Relaxed structures from a DFT study of Co at the Σ5 (310)[001] symmetric tilt grain boundary in fcc Cu

They can include metastable forms and reference structures, such as a clean host or a free molecule. Learned potentials proposed many of the starting structures, and made any amorphous part.

A bicrystal and its third vector (CoCu159, net moment 1.9 μB), relaxed in r2SCAN:
160
Lattice="7.1513 5.6536 0 -7.1513 5.6536 0 0 0 23.153" pbc="T T T"
Cu 0.897 0.912 0
Cu -4.467 4.727 0
Cu -0.891 4.727 0
Cu 2.684 4.727 0
Cu -2.679 6.565 0
Cu 0.896 6.565 0
Cu 4.472 6.565 0
Cu -0.891 10.381 0
Cu -2.679 3.145 1.143
Cu 0.897 3.145 1.143
Cu -2.679 8.798 1.144
Cu 0.897 8.798 1.143
Cu -0.891 1.417 1.551
Cu -4.466 7.071 1.552
Cu -0.892 7.071 1.552
Cu 2.684 7.071 1.551
Cu -6.255 5.368 2.089
Cu -2.679 5.368 2.09
Cu 0.896 5.368 2.089
Cu 4.472 5.369 2.089
Cu -4.467 3.708 2.691
Cu -0.891 3.708 2.691
Cu 2.684 3.709 2.692
Cu -0.891 9.362 2.692
Cu 0.896 1.966 3.274
Cu -2.679 7.62 3.275
Cu 0.896 7.619 3.274
Cu 4.472 7.619 3.274
Cu -4.466 5.943 3.808
Cu -0.892 5.943 3.809
Cu 2.684 5.944 3.808
Cu 6.261 5.944 3.808
Cu -2.679 4.249 4.369
Cu 0.895 4.25 4.369
Cu 4.472 4.251 4.367
Cu 0.897 9.903 4.369
Cu -0.891 2.549 4.948
Cu 2.684 2.55 4.947
Cu -0.89 8.203 4.948
Cu 2.685 8.203 4.948
Cu 0.897 0.848 5.511
Cu -2.68 6.501 5.512
Cu 0.895 6.502 5.511
Cu 4.472 6.502 5.512
Cu -4.465 4.813 6.064
Cu -0.892 4.813 6.064
Cu 2.683 4.814 6.061
Cu -0.889 10.468 6.061
Cu -2.679 3.112 6.628
Cu 0.895 3.112 6.626
Cu -2.679 8.767 6.622
Cu 0.897 8.765 6.626
Cu -0.891 1.411 7.205
Cu -4.466 7.066 7.206
Cu -0.892 7.066 7.205
Cu 2.684 7.065 7.205
Cu -6.251 5.372 7.765
Cu -2.68 5.373 7.77
Cu 0.892 5.372 7.765
Cu 4.472 5.371 7.765
Cu -4.465 3.694 8.301
Cu -0.893 3.694 8.301
Cu 2.684 3.697 8.295
Cu -0.891 9.35 8.296
Cu 0.898 1.952 8.882
Cu -2.68 7.614 8.877
Cu 0.894 7.605 8.883
Cu 4.472 7.605 8.884
Cu -4.462 5.947 9.492
Cu -0.896 5.947 9.491
Cu 2.683 5.945 9.481
Cu 6.262 5.944 9.481
Cu -2.68 4.241 10.028
Cu 0.898 4.242 10.015
Cu 4.472 4.249 10.026
Cu 0.895 9.895 10.015
Cu -0.888 2.51 10.432
Cu 2.687 2.521 10.43
Cu -0.895 8.174 10.431
Cu 2.681 8.163 10.432
Cu 0.909 0.933 11.575
Cu -4.475 4.734 11.575
Cu -0.884 4.735 11.574
Cu 2.679 4.755 11.574
Co -2.68 6.589 11.576
Cu 0.884 6.587 11.575
Cu 4.473 6.588 11.575
Cu -0.886 10.408 11.574
Cu -0.887 2.51 12.721
Cu 2.687 2.523 12.721
Cu -0.894 8.176 12.722
Cu 2.682 8.164 12.721
Cu -2.679 4.241 13.121
Cu 0.898 4.242 13.134
Cu 4.473 4.248 13.123
Cu 0.896 9.895 13.134
Cu -4.462 5.947 13.659
Cu -0.896 5.947 13.659
Cu 2.683 5.944 13.67
Cu 6.261 5.944 13.67
Cu 0.899 1.953 14.268
Cu -2.679 7.614 14.273
Cu 0.895 7.606 14.268
Cu 4.473 7.605 14.267
Cu -4.465 3.694 14.851
Cu -0.893 3.694 14.851
Cu 2.684 3.697 14.856
Cu -0.891 9.351 14.856
Cu -6.25 5.373 15.385
Cu -2.679 5.373 15.38
Cu 0.893 5.373 15.385
Cu 4.473 5.371 15.385
Cu -0.89 1.411 15.946
Cu -4.466 7.066 15.946
Cu -0.892 7.066 15.946
Cu 2.684 7.065 15.946
Cu -2.678 3.112 16.523
Cu 0.896 3.112 16.525
Cu -2.679 8.768 16.529
Cu 0.898 8.766 16.525
Cu -4.466 4.813 17.088
Cu -0.893 4.813 17.088
Cu 2.683 4.815 17.091
Cu -0.89 10.468 17.091
Cu 0.898 0.849 17.64
Cu -2.678 6.501 17.638
Cu 0.897 6.502 17.639
Cu 4.473 6.502 17.639
Cu -0.892 2.549 18.204
Cu 2.684 2.55 18.204
Cu -0.891 8.203 18.204
Cu 2.684 8.203 18.204
Cu -2.679 4.249 18.783
Cu 0.896 4.25 18.783
Cu 4.473 4.251 18.784
Cu 0.898 9.903 18.783
Cu -4.466 5.943 19.344
Cu -0.892 5.943 19.344
Cu 2.684 5.944 19.344
Cu 6.261 5.944 19.344
Cu 0.897 1.966 19.877
Cu -2.679 7.62 19.876
Cu 0.897 7.62 19.877
Cu 4.473 7.619 19.877
Cu -4.467 3.708 20.462
Cu -0.891 3.708 20.462
Cu 2.684 3.708 20.461
Cu -0.891 9.362 20.461
Cu -6.254 5.369 21.063
Cu -2.679 5.369 21.062
Cu 0.897 5.369 21.063
Cu 4.473 5.369 21.063
Cu -0.891 1.417 21.601
Cu -4.466 7.071 21.6
Cu -0.892 7.071 21.6
Cu 2.684 7.071 21.601
Cu -2.679 3.145 22.009
Cu 0.897 3.145 22.009
Cu -2.679 8.798 22.008
Cu 0.897 8.798 22.009

A bicrystal and its third vector (Cu160), relaxed in r2SCAN:
160
Lattice="7.1513 5.6536 0 -7.1513 5.6536 0 0 0 23.1407" pbc="T T T"
Cu 0.894 0.914 0
Cu -4.47 4.731 0
Cu -0.894 4.731 0
Cu 2.682 4.731 0
Cu -2.682 6.568 0
Cu 0.894 6.568 0
Cu 4.47 6.568 0
Cu -0.894 10.384 0
Cu -2.682 3.147 1.144
Cu 0.894 3.147 1.144
Cu -2.682 8.801 1.144
Cu 0.894 8.801 1.144
Cu -0.894 1.419 1.552
Cu -4.47 7.072 1.552
Cu -0.894 7.072 1.552
Cu 2.682 7.072 1.552
Cu -6.257 5.37 2.09
Cu -2.682 5.37 2.09
Cu 0.894 5.37 2.09
Cu 4.47 5.37 2.09
Cu -4.47 3.709 2.69
Cu -0.894 3.709 2.69
Cu 2.682 3.709 2.69
Cu -0.894 9.362 2.69
Cu 0.894 1.966 3.274
Cu -2.682 7.619 3.274
Cu 0.894 7.619 3.274
Cu 4.47 7.619 3.274
Cu -4.47 5.942 3.808
Cu -0.894 5.942 3.808
Cu 2.682 5.942 3.808
Cu 6.257 5.942 3.808
Cu -2.682 4.248 4.368
Cu 0.894 4.248 4.368
Cu 4.47 4.248 4.368
Cu 0.894 9.901 4.368
Cu -0.894 2.547 4.946
Cu 2.682 2.547 4.946
Cu -0.894 8.201 4.946
Cu 2.682 8.201 4.946
Cu 0.894 0.845 5.51
Cu -2.682 6.498 5.51
Cu 0.894 6.498 5.51
Cu 4.47 6.498 5.51
Cu -4.47 4.809 6.06
Cu -0.894 4.809 6.06
Cu 2.682 4.809 6.06
Cu -0.894 10.462 6.06
Cu -2.682 3.107 6.624
Cu 0.894 3.107 6.624
Cu -2.682 8.76 6.624
Cu 0.894 8.76 6.624
Cu -0.894 1.406 7.203
Cu -4.47 7.06 7.203
Cu -0.894 7.06 7.203
Cu 2.682 7.06 7.203
Cu -6.257 5.365 7.763
Cu -2.682 5.365 7.763
Cu 0.894 5.365 7.763
Cu 4.47 5.365 7.763
Cu -4.47 3.688 8.296
Cu -0.894 3.688 8.296
Cu 2.682 3.688 8.296
Cu -0.894 9.341 8.296
Cu 0.894 1.945 8.88
Cu -2.682 7.598 8.88
Cu 0.894 7.598 8.88
Cu 4.47 7.598 8.88
Cu -4.47 5.937 9.481
Cu -0.894 5.937 9.481
Cu 2.682 5.937 9.481
Cu 6.257 5.937 9.481
Cu -2.682 4.235 10.018
Cu 0.894 4.235 10.018
Cu 4.47 4.235 10.018
Cu 0.894 9.888 10.018
Cu -0.894 2.507 10.427
Cu 2.682 2.507 10.427
Cu -0.894 8.16 10.427
Cu 2.682 8.16 10.427
Cu 0.894 0.923 11.57
Cu -4.47 4.739 11.57
Cu -0.894 4.739 11.57
Cu 2.682 4.739 11.57
Cu -2.682 6.576 11.57
Cu 0.894 6.576 11.57
Cu 4.47 6.576 11.57
Cu -0.894 10.393 11.57
Cu -0.894 2.507 12.714
Cu 2.682 2.507 12.714
Cu -0.894 8.16 12.714
Cu 2.682 8.16 12.714
Cu -2.682 4.235 13.122
Cu 0.894 4.235 13.122
Cu 4.47 4.235 13.122
Cu 0.894 9.888 13.122
Cu -4.47 5.937 13.66
Cu -0.894 5.937 13.66
Cu 2.682 5.937 13.66
Cu 6.257 5.937 13.66
Cu 0.894 1.945 14.261
Cu -2.682 7.598 14.261
Cu 0.894 7.598 14.261
Cu 4.47 7.598 14.261
Cu -4.47 3.688 14.844
Cu -0.894 3.688 14.844
Cu 2.682 3.688 14.844
Cu -0.894 9.341 14.844
Cu -6.257 5.365 15.378
Cu -2.682 5.365 15.378
Cu 0.894 5.365 15.378
Cu 4.47 5.365 15.378
Cu -0.894 1.406 15.938
Cu -4.47 7.06 15.938
Cu -0.894 7.06 15.938
Cu 2.682 7.06 15.938
Cu -2.682 3.107 16.516
Cu 0.894 3.107 16.516
Cu -2.682 8.76 16.516
Cu 0.894 8.76 16.516
Cu -4.47 4.809 17.08
Cu -0.894 4.809 17.08
Cu 2.682 4.809 17.08
Cu -0.894 10.462 17.08
Cu 0.894 0.845 17.631
Cu -2.682 6.498 17.631
Cu 0.894 6.498 17.631
Cu 4.47 6.498 17.631
Cu -0.894 2.547 18.195
Cu 2.682 2.547 18.195
Cu -0.894 8.201 18.195
Cu 2.682 8.201 18.195
Cu -2.682 4.248 18.773
Cu 0.894 4.248 18.773
Cu 4.47 4.248 18.773
Cu 0.894 9.901 18.773
Cu -4.47 5.942 19.333
Cu -0.894 5.942 19.333
Cu 2.682 5.942 19.333
Cu 6.257 5.942 19.333
Cu 0.894 1.966 19.867
Cu -2.682 7.619 19.867
Cu 0.894 7.619 19.867
Cu 4.47 7.619 19.867
Cu -4.47 3.709 20.45
Cu -0.894 3.709 20.45
Cu 2.682 3.709 20.45
Cu -0.894 9.362 20.45
Cu -6.257 5.37 21.051
Cu -2.682 5.37 21.051
Cu 0.894 5.37 21.051
Cu 4.47 5.37 21.051
Cu -0.894 1.419 21.589
Cu -4.47 7.072 21.589
Cu -0.894 7.072 21.589
Cu 2.682 7.072 21.589
Cu -2.682 3.147 21.997
Cu 0.894 3.147 21.997
Cu -2.682 8.801 21.997
Cu 0.894 8.801 21.997

A bicrystal and its third vector (CoCu79, net moment 2 μB), relaxed in r2SCAN:
80
Lattice="3.5757 5.6536 0 -3.5757 5.6536 0 0 0 23.1711" pbc="T T T"
Cu -0.893 4.719 0.001
Cu 2.684 4.719 0.001
Cu -2.68 6.557 0.001
Cu 0.896 6.557 0.001
Cu 0.896 3.138 1.145
Cu 0.896 8.792 1.146
Cu -0.892 1.411 1.555
Cu -0.892 7.065 1.555
Cu -2.68 5.363 2.092
Cu 0.896 5.363 2.091
Cu -0.892 3.703 2.696
Cu -0.892 9.357 2.696
Cu 0.896 1.962 3.279
Cu 0.896 7.614 3.279
Cu -0.892 5.94 3.812
Cu 2.683 5.94 3.812
Cu -2.68 4.247 4.374
Cu 0.896 4.249 4.374
Cu -0.892 2.547 4.953
Cu -0.892 8.2 4.953
Cu -2.68 6.501 5.518
Cu 0.896 6.5 5.518
Cu -0.893 4.814 6.067
Cu 2.684 4.814 6.067
Cu 0.896 3.114 6.629
Cu 0.896 8.767 6.632
Cu -0.894 1.412 7.211
Cu -0.891 7.065 7.211
Cu -2.68 5.376 7.774
Cu 0.896 5.372 7.775
Cu -0.895 3.698 8.304
Cu -0.889 9.351 8.304
Cu 0.896 1.96 8.881
Cu 0.896 7.608 8.891
Cu -0.897 5.948 9.498
Cu 2.688 5.948 9.498
Cu -2.68 4.245 10.036
Cu 0.896 4.246 10.024
Cu -0.888 2.52 10.44
Cu -0.896 8.173 10.44
Cu -0.884 4.744 11.587
Cu 2.675 4.744 11.587
Co -2.68 6.594 11.586
Cu 0.896 6.592 11.585
Cu -0.891 2.518 12.733
Cu -0.893 8.172 12.734
Cu -2.68 4.247 13.137
Cu 0.896 4.243 13.149
Cu -0.894 5.947 13.676
Cu 2.686 5.947 13.676
Cu 0.896 1.957 14.288
Cu 0.896 7.608 14.284
Cu -0.894 3.696 14.869
Cu -0.889 9.35 14.869
Cu -2.68 5.375 15.399
Cu 0.896 5.371 15.399
Cu -0.893 1.411 15.962
Cu -0.891 7.064 15.962
Cu 0.896 3.113 16.543
Cu 0.896 8.766 16.542
Cu -0.892 4.813 17.106
Cu 2.684 4.813 17.106
Cu -2.68 6.499 17.656
Cu 0.896 6.5 17.655
Cu -0.892 2.546 18.22
Cu -0.892 8.199 18.22
Cu -2.68 4.246 18.799
Cu 0.896 4.248 18.799
Cu -0.892 5.939 19.361
Cu 2.684 5.939 19.361
Cu 0.896 1.962 19.895
Cu 0.896 7.614 19.895
Cu -0.892 3.702 20.478
Cu -0.892 9.356 20.478
Cu -2.68 5.363 21.081
Cu 0.896 5.362 21.082
Cu -0.892 1.411 21.618
Cu -0.892 7.064 21.618
Cu 0.896 3.137 22.028
Cu 0.896 8.791 22.028

A bicrystal and its third vector (CoCu39, net moment 1.9 μB), relaxed in r2SCAN:
40
Lattice="3.5757 0 0 0 5.6536 0.0003 0.0001 0.0011 23.1688" pbc="T T T"
Cu 0.895 0.901 0
Cu 2.683 4.715 -0.001
Cu 0.895 3.137 1.144
Cu 2.683 1.413 1.55
Cu 0.895 5.364 2.089
Cu 2.683 3.704 2.693
Cu 0.895 1.964 3.277
Cu 2.683 0.288 3.808
Cu 0.895 4.251 4.37
Cu 2.683 2.549 4.952
Cu 0.895 0.85 5.516
Cu 2.683 4.82 6.065
Cu 0.895 3.12 6.626
Cu 2.683 1.416 7.21
Cu 0.895 5.38 7.775
Cu 2.682 3.703 8.298
Cu 0.895 1.965 8.882
Cu 2.683 0.299 9.499
Cu 0.895 4.249 10.029
Cu 2.683 2.525 10.435
Co 0.895 0.949 11.58
Cu 2.683 4.746 11.584
Cu 2.683 2.524 12.732
Cu 0.895 4.248 13.14
Cu 2.683 0.298 13.669
Cu 0.895 1.965 14.288
Cu 2.683 3.703 14.87
Cu 0.895 5.38 15.393
Cu 2.683 1.416 15.958
Cu 0.895 3.12 16.542
Cu 2.683 4.82 17.103
Cu 0.895 0.851 17.652
Cu 2.683 2.55 18.216
Cu 0.895 4.252 18.798
Cu 2.683 0.29 19.36
Cu 0.895 1.965 19.891
Cu 2.683 3.705 20.474
Cu 0.895 5.366 21.08
Cu 2.683 1.414 21.617
Cu 0.896 3.139 22.024

A bicrystal and its third vector (Cu40), relaxed in r2SCAN:
{"group": "Pmmn", "origin": 2, "cell": {"a": 3.576, "b": 23.148, "c": 5.654}, "sites": [["Cu", "2a", 0.25, 0.25, 0.1575], ["Cu", "2b", 0.25, 0.75, 0.168], ["Cu", "4e", 0.25, 0.0119, 0.1491], ["Cu", "4e", 0.25, 0.0612, 0.7503], ["Cu", "4e", 0.25, 0.1085, 0.346], ["Cu", "4e", 0.25, 0.1597, 0.9473], ["Cu", "4e", 0.25, 0.2006, 0.5535], ["Cu", "4e", 0.25, 0.5363, 0.5503], ["Cu", "4e", 0.25, 0.5855, 0.9504], ["Cu", "4e", 0.25, 0.6338, 0.3461], ["Cu", "4e", 0.25, 0.683, 0.7516]]}
